Relaxed structures from a DFT study of these cases:
- an O vacancy with added S near the interface of amorphous Al2O3 on amorphous InGaZnO4
- an O vacancy near the interface of amorphous Al2O3 on amorphous InGaZnO4

They can include metastable forms and reference structures, such as a clean host or a free molecule. Learned potentials proposed many of the starting structures, and made any amorphous part.

A periodic cell (Al52Ga20In20O157SZn20, charge +1, net moment 1 μB), relaxed in HSE06:
270
Lattice="11 0 0 0 11 0 0 0 25.6374" pbc="T T T"
O 7.6 9.483 0.25
Ga 8.31 3.755 0.326
O 0.279 9.931 0.261
In 2.599 3.965 0.513
O 5.713 7.203 0.649
Zn 6.93 0.247 0.66
Zn 3.583 0.546 0.686
Ga 5.708 5.322 1.087
O 9.013 5.322 1.082
In 3.597 7.525 1.082
O 1.411 7.724 1.135
In 9.428 9.09 1.086
O 5.892 3.238 1.193
In 10.977 6.146 1.155
O 3.857 5.406 1.32
O 3.104 2.217 1.634
O 9.079 2.674 1.635
Zn 10.983 2.901 1.636
O 3.369 9.806 1.589
O 0.413 0.979 1.763
Zn 1.493 9.656 1.833
O 0.939 4.474 2.18
O 5.811 0.288 2.309
O 9.68 7.527 2.533
O 8.835 10.559 2.543
Ga 5.828 2.099 2.57
O 6.411 5.579 2.873
Zn 8.47 5.79 2.929
Ga 10.403 0.298 3.122
O 4.343 7.71 3.085
Ga 2.885 2.008 3.423
Zn 8.852 2.83 3.541
O 0.435 9.716 3.491
In 4.333 9.884 3.453
O 1.104 6.704 3.704
O 7.161 2.024 3.852
O 4.629 2.667 3.883
Zn 5.018 4.678 3.976
Ga 1.377 4.859 3.956
Ga 10.785 7.961 3.952
O 2.961 0.341 4.131
In 7.453 10.903 4.213
O 1.679 2.986 4.346
O 9.3 4.53 4.258
Zn 2.92 7.112 4.259
In 6.065 7.342 4.299
O 6.074 9.403 4.429
O 10.114 1.436 4.534
O 3.231 5.172 4.566
O 7.935 6.923 5.035
Zn 1.656 10.165 4.992
O 3.014 8.82 5.133
Ga 5.745 2.378 5.494
O 6.174 4.194 5.535
Zn 0.126 2.894 5.62
O 8.796 10.07 5.603
O 10.692 8.089 5.746
O 0.848 4.846 5.855
In 8.233 5.009 5.935
O 6.656 0.895 6.019
O 5.1 6.802 6.119
In 2.794 3.983 6.321
In 9.822 0.488 6.645
O 4.149 2.277 6.55
In 8.723 8.22 6.632
Zn 0.294 6.474 6.682
O 0.886 10.703 6.698
In 3.91 8.252 6.921
Zn 2.762 0.865 7.059
O 1.51 2.49 7.143
O 9.743 2.567 7.063
O 9.412 6.239 7.345
O 4.213 10.337 7.333
Zn 5.616 5.329 7.361
O 1.793 7.583 7.564
In 6.39 10.795 7.724
O 7.425 4.39 7.774
O 7.045 8.789 7.818
Ga 0.837 9.186 7.778
O 3.955 4.447 8.002
O 8.45 0.378 8.307
O 10.138 8.866 8.416
In 8.067 2.522 8.471
Ga 4.372 2.66 8.498
O 6.048 1.862 8.637
In 0.248 3.009 8.72
Zn 8.543 5.48 8.962
O 4.194 8.239 9.026
O 3.311 1.126 9.066
Ga 3.85 10.127 9.209
O 5.884 6.026 9.292
O 1.931 9.698 9.257
O 10.946 1.059 9.387
Zn 2.219 7.52 9.538
O 9.476 3.814 9.606
In 6.286 8.06 9.598
O 5.627 10.363 9.899
Zn 1.637 0.489 9.977
O 1.609 3.846 10.037
Ga 9.951 7.846 9.958
O 8.287 6.998 10.174
In 9.37 0.116 10.269
Ga 4.631 5.228 10.329
O 0.43 6.85 10.345
O 4.484 3.369 10.364
Zn 6.04 1.384 10.544
O 7.99 1.673 10.6
O 3.137 6.341 10.791
O 9.671 9.275 11.145
Ga 2.844 2.972 11.164
O 2.191 1.332 11.623
In 9.166 3.038 11.597
In 1.127 5.252 11.588
O 3.341 9.3 11.581
Zn 7.436 6.252 11.912
O 5.865 8.347 11.886
Ga 4.187 7.43 11.955
Zn 5.047 10.245 12.029
O 5.337 5.825 12.054
O 5.203 1.155 12.224
O 10.166 0.899 12.311
O 10.977 3.496 12.359
O 8.097 4.562 12.454
O 2.76 4.138 12.571
Ga 0.922 1.242 12.89
Ga 9.746 8.745 12.903
Ga 2.184 9.135 13
O 8.205 7.683 13.158
O 0.544 8.194 13.211
Zn 4.361 4.684 13.431
O 3.277 7.658 13.538
O 0.433 5.563 13.57
Ga 5.948 1.824 13.723
O 7.79 2.105 13.654
Ga 6.617 8.396 13.727
O 1.588 10.683 13.812
O 6.006 10.1 13.977
O 5.857 3.644 14.064
Al 10.982 3.929 14.141
Al 7.684 3.995 14.076
In 9.426 1.029 14.315
O 9.547 9.864 14.29
O 0.509 2.139 14.44
Al 0.621 6.968 14.528
O 9.338 3.722 14.919
O 7.393 5.558 15.022
O 5.695 7.634 15.242
O 3.446 9.542 15.247
O 5.098 1.282 15.321
O 4.101 5.716 15.256
Al 3.658 7.571 15.336
Al 4.987 10.496 15.356
O 10.176 7.279 15.457
O 1.967 6.82 15.607
Al 1.925 10.454 15.586
O 3.035 3.372 15.767
Al 5.777 5.723 15.841
O 0.702 4.233 15.869
Al 8.645 6.489 15.949
Al 9.798 9.057 15.889
Al 2.443 5.057 16.004
Al 1.338 2.5 16.145
O 2.192 0.986 16.318
O 8.173 8.224 16.266
O 0.509 9.616 16.305
Al 4.56 2.72 16.382
S 8.723 0.141 16.465
O 10.541 1.925 16.803
Al 9.664 3.533 16.763
O 5.691 4.108 16.758
Al 6.546 8.266 16.947
O 5.517 9.762 16.861
O 8.897 5.189 17.159
O 3.88 7.678 17.273
O 7.984 2.876 17.374
O 6.595 6.4 17.387
Al 7.207 4.452 17.641
O 2.442 5.258 17.775
O 2.731 10.2 17.782
O 4.279 1.927 17.926
Al 4.163 9.291 17.924
O 1.573 2.659 18.081
Al 0.956 9.639 18.081
Al 2.611 1.066 18.19
Al 7.892 1.345 18.173
Al 2.679 6.891 18.348
O 10.329 3.63 18.544
O 1.358 8 18.559
O 6.463 0.555 18.718
Al 10.903 1.883 18.72
Al 1.158 4.365 18.701
O 6.746 8.523 18.721
O 10.224 9.195 18.672
O 0.857 0.271 18.849
O 0.142 5.825 18.959
O 9.313 1.036 19.125
Al 7.205 6.824 19.184
Al 9.472 5.13 19.263
O 8.947 6.893 19.336
Al 10.697 7.523 19.327
O 7.464 4.819 19.353
Al 5.078 1.537 19.509
O 4.556 9.358 19.679
Al 6.378 9.975 19.848
Al 9.507 10.388 19.757
O 3.333 0.926 19.927
O 3.46 6.76 19.934
O 1.92 4.291 20.365
O 5.947 6.428 20.381
O 0.525 1.98 20.484
O 6.005 2.83 20.453
O 7.997 10.177 20.541
Al 0.991 0.252 20.769
Al 6.157 4.662 20.823
Al 4.845 7.791 20.776
O 5.553 0.383 20.921
O 2.07 9.801 20.888
O 9.771 4.762 20.979
Al 3.756 10.504 20.989
Al 2.969 5.528 21.09
O 0.104 7.531 21.053
O 10.463 10.435 21.171
Al 1.354 3.056 21.52
O 6.208 8.812 21.479
O 4.391 4.608 21.656
Al 6.607 1.69 21.844
Al 0.064 5.828 21.846
Al 1.66 8.22 21.812
O 3.617 8.265 22.027
O 1.834 6.328 22.17
Al 7.605 9.637 22.174
O 8.271 2.374 22.266
O 7.197 4.887 22.324
Al 8.881 4.231 22.423
O 2.725 2.501 22.547
O 1.023 0.525 22.58
O 0.467 4.03 22.654
O 3.869 10.958 22.791
Al 10.629 10.286 22.936
O 6.999 0.132 23.02
Al 4.171 3.416 22.952
O 9.07 9.106 23.029
O 5.629 2.439 23.141
O 9.799 5.969 23.124
O 0.783 8.899 23.314
Al 2.489 0.897 23.351
O 5.046 6.472 23.602
Al 6.593 5.788 23.736
Al 4.163 7.938 23.654
Al 5.363 10.856 23.744
Al 9.295 7.492 23.793
Al 8.724 1.756 23.881
O 10.007 0.56 24.217
O 9.334 3.564 24.21
O 7.596 7.19 24.209
Al 0.119 3.952 24.345
O 5.386 9.152 24.259
O 4.092 3.514 24.713
O 2.849 8.068 24.782
O 2.159 0.554 25.002
Al 5.739 2.674 25.038
Al 1.062 8.417 25.038
O 6.709 4.634 25.118
O 5.215 0.84 25.221
O 7.523 1.98 25.185
O 1.03 5.148 25.23
Al 6.576 8.243 25.214
O 10.286 7.685 25.252
O 0.585 2.589 25.355
Al 0.454 0.764 25.531

A periodic cell (Al52Ga20In20O157SZn20, charge +1, net moment 1 μB), relaxed in HSE06:
270
Lattice="11 0 0 0 11 0 0 0 25.6374" pbc="T T T"
O 7.588 9.472 0.217
O 0.264 9.909 0.234
Ga 8.311 3.758 0.305
In 2.593 3.954 0.492
O 5.697 7.198 0.635
Zn 6.933 0.235 0.669
Zn 3.549 0.544 0.662
Ga 5.693 5.314 1.069
O 8.99 5.332 1.077
In 3.578 7.519 1.071
O 1.393 7.713 1.123
In 9.411 9.075 1.054
O 5.853 3.23 1.172
In 10.961 6.136 1.15
O 3.841 5.399 1.291
O 3.064 2.207 1.631
O 9.084 2.686 1.616
Zn 10.993 2.887 1.617
O 3.335 9.817 1.589
O 0.391 0.957 1.729
Zn 1.457 9.645 1.829
O 0.922 4.475 2.181
O 5.815 0.289 2.33
O 9.644 7.54 2.525
O 8.792 10.576 2.476
Ga 5.804 2.111 2.562
O 6.378 5.576 2.859
Zn 8.44 5.805 2.926
Ga 10.358 0.298 3.08
O 4.284 7.704 3.077
Ga 2.845 2.019 3.428
Zn 8.838 2.866 3.516
O 0.391 9.724 3.488
In 4.264 9.882 3.468
O 1.04 6.714 3.714
O 7.15 2.062 3.823
O 4.596 2.675 3.871
Zn 4.984 4.682 3.971
Ga 1.339 4.871 3.964
Ga 10.727 7.98 3.962
O 2.905 0.353 4.144
In 7.367 10.908 4.126
Zn 2.86 7.119 4.249
O 9.288 4.555 4.264
In 6.006 7.331 4.287
O 1.643 3.004 4.358
O 6.013 9.387 4.417
O 10.101 1.456 4.487
O 3.199 5.187 4.562
O 7.883 6.916 5.013
Zn 1.591 10.184 5.02
O 2.947 8.827 5.125
Ga 5.707 2.405 5.485
O 6.153 4.214 5.53
O 8.729 10.065 5.5
Zn 0.115 2.944 5.651
O 10.615 8.123 5.761
O 6.569 0.878 5.938
O 0.835 4.895 5.88
In 8.219 5.017 5.947
O 5.061 6.833 6.13
In 2.775 4.027 6.351
In 9.748 0.533 6.484
O 4.13 2.318 6.561
In 8.628 8.235 6.572
Zn 0.252 6.524 6.707
O 0.793 10.73 6.712
In 3.845 8.279 6.914
O 9.726 2.595 7.04
Zn 2.74 0.925 7.072
O 1.485 2.524 7.169
O 4.161 10.376 7.3
Zn 5.611 5.374 7.38
O 9.365 6.315 7.366
O 1.703 7.665 7.609
In 6.34 10.828 7.669
O 7.421 4.43 7.785
O 7.037 8.834 7.826
Ga 0.778 9.276 7.877
O 3.96 4.484 8.001
O 8.417 0.414 8.151
In 8.083 2.556 8.491
Ga 4.387 2.704 8.52
O 6.065 1.883 8.628
O 10.114 9.062 8.679
In 0.224 3.025 8.77
Zn 8.547 5.517 9.006
O 4.167 8.286 9
O 3.311 1.169 9.074
Ga 3.837 10.184 9.18
O 5.9 6.07 9.307
O 1.935 9.774 9.29
O 10.924 1.128 9.562
O 9.441 3.812 9.635
Zn 2.236 7.578 9.571
In 6.26 8.104 9.611
O 5.614 10.383 9.866
Zn 1.641 0.54 10.041
O 1.634 3.865 10.031
In 9.35 10.924 9.991
O 8.314 7.054 10.232
Ga 9.97 7.914 10.178
O 4.505 3.407 10.361
Ga 4.674 5.258 10.377
O 0.471 6.928 10.426
Zn 6.12 1.334 10.531
O 8.079 1.53 10.562
O 3.171 6.375 10.788
Ga 2.867 2.996 11.172
O 9.691 9.378 11.345
In 1.146 5.276 11.587
O 3.315 9.294 11.612
O 2.219 1.362 11.668
In 9.17 2.882 11.695
O 5.87 8.358 11.843
Zn 7.524 6.305 11.954
Ga 4.192 7.444 11.98
Zn 4.973 10.296 12.041
O 5.361 5.856 12.096
O 5.245 1.207 12.197
O 10.933 3.639 12.326
O 8.118 4.578 12.407
O 2.799 4.189 12.549
O 10.197 0.976 12.712
Ga 0.996 1.243 12.992
Ga 2.187 9.13 13.055
Ga 9.732 8.995 13.165
O 8.24 7.827 13.258
O 0.505 8.301 13.376
Zn 4.373 4.71 13.454
O 7.835 2.191 13.603
O 0.594 5.625 13.626
O 3.28 7.65 13.57
Ga 6.001 1.866 13.701
Ga 6.578 8.423 13.695
O 5.86 10.081 13.883
O 1.675 10.703 13.868
Al 7.715 4.029 14.03
O 5.875 3.683 14.088
Al 0.1 3.998 14.106
O 0.898 2.398 14.383
Al 0.665 7.01 14.621
In 9.529 1.308 14.683
O 9.652 9.93 14.754
O 9.437 3.708 14.864
O 7.464 5.556 15.027
O 5.753 7.643 15.248
O 5.114 1.3 15.29
O 4.149 5.736 15.292
O 3.492 9.518 15.29
Al 3.708 7.581 15.37
Al 5.021 10.507 15.363
O 10.256 7.206 15.633
Al 2.005 10.454 15.619
O 2.023 6.855 15.693
O 3.089 3.423 15.81
Al 5.836 5.701 15.847
S 7.851 0.055 15.939
O 0.707 4.292 15.99
Al 8.668 6.471 16.022
Al 1.442 2.536 16.118
Al 2.48 5.094 16.054
Al 9.942 8.922 16.25
O 2.279 0.993 16.328
Al 4.608 2.725 16.368
O 8.258 8.185 16.414
O 0.657 9.57 16.363
O 10.615 1.916 16.57
Al 9.825 3.57 16.71
O 5.755 4.082 16.758
Al 6.586 8.263 16.946
O 5.527 9.74 16.87
O 8.931 5.128 17.176
O 8.078 2.791 17.276
O 3.934 7.654 17.317
O 6.639 6.391 17.372
Al 7.279 4.328 17.624
O 2.507 5.233 17.828
O 2.819 10.2 17.817
Al 7.93 1.18 17.913
O 4.341 1.929 17.916
Al 4.226 9.261 17.952
O 1.598 2.612 18.071
Al 1.102 9.603 18.096
Al 2.687 1.069 18.177
Al 2.738 6.866 18.378
O 10.197 9.109 18.419
O 10.355 3.541 18.512
Al 10.932 1.807 18.627
O 1.399 7.965 18.61
O 6.518 0.535 18.702
Al 1.181 4.32 18.671
O 6.755 8.5 18.73
O 0.891 0.216 18.823
O 9.369 0.841 18.823
O 0.137 5.763 18.883
Al 7.216 6.782 19.148
Al 9.474 5.067 19.224
O 7.487 4.757 19.327
O 8.962 6.852 19.311
Al 10.716 7.444 19.268
Al 5.142 1.521 19.486
Al 9.52 10.284 19.633
O 4.588 9.332 19.703
Al 6.409 9.958 19.837
O 3.381 0.922 19.912
O 3.489 6.731 19.968
O 0.491 1.929 20.434
O 1.898 4.264 20.36
O 5.977 6.393 20.367
O 6.014 2.814 20.458
O 8.041 10.146 20.506
Al 0.994 0.211 20.716
Al 6.171 4.631 20.809
Al 4.879 7.76 20.795
O 5.597 0.359 20.904
O 9.783 4.729 20.945
O 2.097 9.78 20.851
O 0.12 7.493 20.994
Al 3.781 10.493 20.968
Al 2.969 5.486 21.093
O 10.49 10.33 21.055
Al 1.314 3.01 21.485
O 6.241 8.785 21.483
O 4.393 4.571 21.653
Al 6.621 1.674 21.829
Al 0.067 5.799 21.816
Al 1.679 8.189 21.777
O 3.623 8.249 22.023
Al 7.628 9.627 22.15
O 8.282 2.354 22.249
O 1.828 6.298 22.161
O 7.206 4.86 22.313
Al 8.894 4.21 22.401
O 1 0.483 22.522
O 2.697 2.464 22.514
O 0.44 3.986 22.634
O 3.877 10.949 22.766
Al 4.157 3.362 22.926
Al 10.626 10.241 22.863
O 7.02 0.115 23.013
O 9.09 9.082 22.992
O 5.622 2.392 23.131
O 9.796 5.951 23.086
Al 2.467 0.857 23.309
O 0.786 8.868 23.274
O 5.054 6.47 23.58
Al 4.159 7.928 23.65
Al 6.595 5.77 23.716
Al 5.37 10.852 23.732
Al 9.293 7.468 23.767
Al 8.711 1.728 23.868
O 10.004 0.533 24.168
O 9.324 3.551 24.202
O 7.596 7.176 24.191
O 5.374 9.147 24.247
Al 0.111 3.925 24.33
O 4.075 3.479 24.686
O 2.839 8.054 24.773
O 2.138 0.523 24.96
Al 5.728 2.65 25.027
Al 1.05 8.4 25.014
O 6.702 4.623 25.105
O 5.207 0.819 25.225
O 7.515 1.966 25.177
O 1.012 5.124 25.221
O 10.282 7.663 25.226
Al 6.564 8.228 25.19
O 0.577 2.562 25.332
Al 0.434 0.738 25.495

A periodic cell (Al52Ga20In20O157SZn20), relaxed in HSE06:
270
Lattice="11 0 0 0 11 0 0 0 25.6374" pbc="T T T"
Ga 8.299 3.747 0.32
O 7.594 9.48 0.253
O 0.267 9.927 0.264
In 2.59 3.961 0.508
Zn 6.89 0.237 0.63
Zn 3.583 0.536 0.678
O 5.713 7.203 0.656
Ga 5.7 5.32 1.091
O 9.005 5.316 1.075
In 10.969 6.14 1.143
In 3.59 7.524 1.076
O 1.4 7.716 1.124
In 9.418 9.084 1.097
O 5.882 3.235 1.194
O 3.848 5.406 1.308
O 3.091 2.213 1.622
O 9.063 2.672 1.635
Zn 10.968 2.892 1.637
O 3.362 9.782 1.567
O 0.401 0.971 1.763
Zn 1.49 9.647 1.83
O 5.734 0.291 2.239
O 0.927 4.466 2.179
O 9.687 7.51 2.536
Ga 5.826 2.081 2.564
O 8.85 10.525 2.587
O 6.409 5.569 2.878
Zn 8.47 5.765 2.927
Ga 10.418 0.286 3.142
O 4.356 7.706 3.082
Ga 2.89 1.996 3.413
In 4.365 9.882 3.417
Zn 8.844 2.801 3.549
O 0.452 9.701 3.498
O 1.129 6.697 3.698
O 7.158 1.966 3.842
O 4.633 2.652 3.883
Ga 1.385 4.848 3.95
Ga 10.802 7.943 3.949
Zn 5.035 4.66 4.002
O 2.97 0.318 4.091
O 1.687 2.97 4.344
O 9.277 4.51 4.259
Zn 2.943 7.103 4.269
In 6.079 7.337 4.301
In 7.517 10.888 4.29
O 6.118 9.4 4.38
O 10.108 1.431 4.537
O 3.239 5.158 4.562
Zn 1.688 10.146 4.989
O 7.94 6.913 5.058
O 3.051 8.81 5.139
Ga 5.731 2.342 5.506
O 6.187 4.151 5.546
Zn 0.113 2.866 5.62
O 10.703 8.06 5.741
O 8.845 10.08 5.688
O 0.84 4.826 5.835
O 6.641 0.863 6.039
In 8.238 4.993 5.952
O 5.116 6.784 6.121
In 2.781 3.949 6.307
O 4.128 2.24 6.543
Zn 0.309 6.452 6.683
In 8.743 8.201 6.659
O 0.928 10.677 6.703
In 9.868 0.467 6.785
In 3.939 8.244 6.933
Zn 2.751 0.838 7.087
O 1.486 2.475 7.146
O 9.726 2.558 7.08
Zn 5.618 5.317 7.389
O 9.435 6.213 7.355
O 4.218 10.321 7.366
O 1.819 7.557 7.556
O 7.433 4.4 7.796
O 7.045 8.771 7.829
Ga 0.865 9.154 7.78
In 6.392 10.789 7.772
O 3.948 4.425 7.97
O 8.427 0.373 8.372
O 10.157 8.846 8.398
In 8.059 2.528 8.513
Ga 4.354 2.654 8.498
O 6.036 1.871 8.636
In 0.239 3.004 8.742
Zn 8.588 5.46 8.991
O 4.208 8.218 9.038
O 3.299 1.121 9.074
Ga 3.851 10.101 9.25
O 10.928 1.001 9.293
O 5.877 6.002 9.317
O 1.935 9.675 9.268
Zn 2.241 7.493 9.537
O 9.479 3.788 9.646
In 6.301 8.036 9.614
O 5.626 10.373 9.915
Zn 1.615 0.476 9.96
O 1.624 3.84 10.026
Ga 9.97 7.864 9.968
O 8.311 7.001 10.174
O 0.444 6.846 10.314
In 9.373 0.164 10.354
O 4.478 3.354 10.364
Ga 4.656 5.208 10.395
Zn 6.012 1.42 10.555
O 7.958 1.701 10.623
O 3.152 6.337 10.81
O 9.702 9.29 11.15
Ga 2.834 2.956 11.174
O 2.149 1.321 11.605
In 1.14 5.262 11.575
O 3.377 9.321 11.57
In 9.148 2.998 11.7
Zn 7.481 6.294 11.937
O 5.904 8.312 11.863
Ga 4.215 7.423 11.967
Zn 5.073 10.258 12.044
O 5.343 5.81 12.095
O 10.139 0.946 12.313
O 5.25 1.175 12.258
O 10.972 3.571 12.342
O 8.092 4.592 12.464
O 2.78 4.131 12.567
Ga 0.887 1.209 12.891
Ga 9.798 8.818 12.928
Ga 2.232 9.166 13.008
O 8.243 7.747 13.175
O 0.596 8.223 13.181
Zn 4.371 4.648 13.47
O 3.317 7.687 13.541
O 0.495 5.614 13.554
O 7.891 2.149 13.701
Ga 6.631 8.401 13.739
Ga 6.044 1.809 13.755
O 1.617 10.703 13.822
O 5.936 10.074 13.932
O 5.888 3.629 14.08
Al 0.025 3.988 14.122
Al 7.699 4.027 14.092
O 9.686 9.941 14.304
O 0.544 2.191 14.399
Al 0.654 7.016 14.517
In 9.509 1.123 14.66
O 9.381 3.835 14.918
O 7.393 5.574 15.04
O 5.114 1.284 15.318
O 4.119 5.734 15.263
Al 3.676 7.596 15.345
O 5.709 7.653 15.256
O 3.446 9.554 15.257
O 10.2 7.312 15.428
Al 5.012 10.501 15.372
O 1.99 6.858 15.609
Al 1.926 10.467 15.609
O 3.062 3.393 15.757
O 0.759 4.289 15.833
Al 5.786 5.749 15.877
Al 8.706 6.462 15.92
Al 9.734 9.115 15.906
Al 2.463 5.082 15.999
Al 1.344 2.539 16.128
S 8.132 10.926 16.245
O 2.195 1.014 16.308
O 8.194 8.132 16.296
O 0.472 9.672 16.323
Al 4.576 2.723 16.367
O 10.57 1.994 16.676
Al 9.671 3.558 16.757
O 5.698 4.111 16.763
O 5.475 9.74 16.887
Al 6.571 8.287 16.961
O 8.896 5.201 17.182
O 8.004 2.867 17.325
O 3.861 7.673 17.285
O 6.55 6.408 17.429
Al 7.213 4.426 17.646
O 2.437 5.262 17.776
O 2.71 10.207 17.764
O 4.279 1.939 17.914
Al 4.13 9.283 17.929
Al 7.898 1.242 17.975
O 1.573 2.669 18.074
Al 0.935 9.644 18.076
Al 2.611 1.084 18.17
Al 2.661 6.893 18.35
O 10.329 3.629 18.529
Al 10.891 1.877 18.647
O 1.345 8.008 18.563
O 6.464 0.587 18.736
Al 1.154 4.363 18.697
O 6.764 8.543 18.738
O 10.206 9.188 18.663
O 0.855 0.28 18.832
O 9.315 0.993 18.975
O 0.136 5.826 18.964
Al 7.195 6.828 19.174
Al 9.462 5.127 19.256
Al 10.681 7.525 19.324
O 7.458 4.805 19.358
O 8.937 6.888 19.357
Al 5.085 1.554 19.492
O 4.545 9.366 19.68
Al 9.484 10.402 19.717
Al 6.375 10.008 19.828
O 3.328 0.938 19.909
O 3.447 6.767 19.936
O 1.911 4.295 20.366
O 5.943 6.437 20.385
O 0.496 1.987 20.454
O 5.971 2.85 20.465
O 7.987 10.212 20.54
Al 0.971 0.264 20.741
Al 6.149 4.67 20.818
Al 4.841 7.804 20.77
O 5.537 0.395 20.927
O 2.059 9.813 20.882
O 9.766 4.758 20.975
Al 3.745 10.524 20.971
Al 2.957 5.535 21.091
O 0.095 7.537 21.051
O 10.442 10.449 21.141
Al 1.332 3.049 21.503
O 6.197 8.826 21.485
O 4.379 4.626 21.667
Al 6.593 1.704 21.826
Al 0.054 5.829 21.837
Al 1.654 8.226 21.803
O 3.605 8.259 22.026
O 1.819 6.33 22.172
Al 7.599 9.649 22.16
O 8.259 2.377 22.256
O 7.19 4.891 22.325
Al 8.872 4.228 22.414
O 2.711 2.499 22.535
O 1.003 0.538 22.559
O 0.454 4.02 22.65
O 3.849 10.955 22.781
Al 4.158 3.415 22.941
Al 10.616 10.292 22.908
O 7 0.141 23.022
O 9.062 9.108 23.014
O 5.621 2.447 23.135
O 9.792 5.972 23.119
Al 2.47 0.895 23.339
O 0.773 8.912 23.306
O 5.043 6.483 23.622
Al 6.587 5.789 23.736
Al 4.154 7.944 23.651
Al 5.352 10.858 23.718
Al 9.287 7.497 23.782
Al 8.7 1.743 23.867
O 9.992 0.555 24.205
O 9.319 3.558 24.205
O 7.591 7.191 24.209
Al 0.105 3.94 24.338
O 5.375 9.16 24.261
O 4.078 3.514 24.704
O 2.836 8.069 24.776
O 2.145 0.549 24.992
Al 5.725 2.677 25.029
Al 1.049 8.421 25.03
O 6.698 4.632 25.117
O 5.195 0.846 25.191
O 7.508 1.978 25.18
O 1.018 5.135 25.225
O 10.275 7.687 25.246
Al 6.566 8.242 25.209
O 0.565 2.58 25.354
Al 0.441 0.756 25.527
